Relaxed surfaces of TiTaSe (P4/nmm)

Miller indices refer to the conventional cell with roughly a = 3.4 Å, c = 10.3 Å. A slab's termination, or an adsorbate's site, needn't be the most stable one. Unless it was free, the lattice is the bulk crystal's, which may come from another functional.

A (001) slab (2 Se, 2 Ta and 2 Ti atoms), relaxed in RPBE:
6
Lattice="3.3516 0 0 0 3.3516 0 0 0 21.9841" pbc="T T F"
Se 2.514 2.514 7.394
Ti 0.838 0.838 8.503
Ta 2.514 2.514 10.205
Ta 0.838 0.838 11.779
Ti 2.514 2.514 13.481
Se 0.838 0.838 14.59

A (001) slab with H added as an adsorbate (1 H, 8 Se, 8 Ta and 8 Ti atoms), relaxed in RPBE with the first 12 atoms held:
25
Lattice="6.7031 0 0 0 6.7031 0 0 0 21.9841" pbc="T T F"
Se 2.514 2.514 6.144
Se 5.865 2.514 6.144
Se 2.514 5.865 6.144
Se 5.865 5.865 6.144
Ti 0.838 0.838 7.253
Ti 4.189 0.838 7.253
Ti 0.838 4.189 7.253
Ti 4.189 4.189 7.253
Ta 2.514 2.514 8.955
Ta 5.865 2.514 8.955
Ta 2.514 5.865 8.955
Ta 5.865 5.865 8.955
Ta 0.831 0.831 10.514
Ta 4.196 0.831 10.514
Ta 0.831 4.196 10.514
Ta 4.196 4.196 10.514
Ti 5.865 2.514 12.239
Ti 2.514 5.865 12.239
Ti 5.865 5.865 12.179
Ti 2.514 2.514 12.347
Se 0.82 0.82 13.315
Se 4.208 0.82 13.315
Se 0.82 4.208 13.315
Se 4.208 4.208 13.315
H 2.514 2.514 14.099
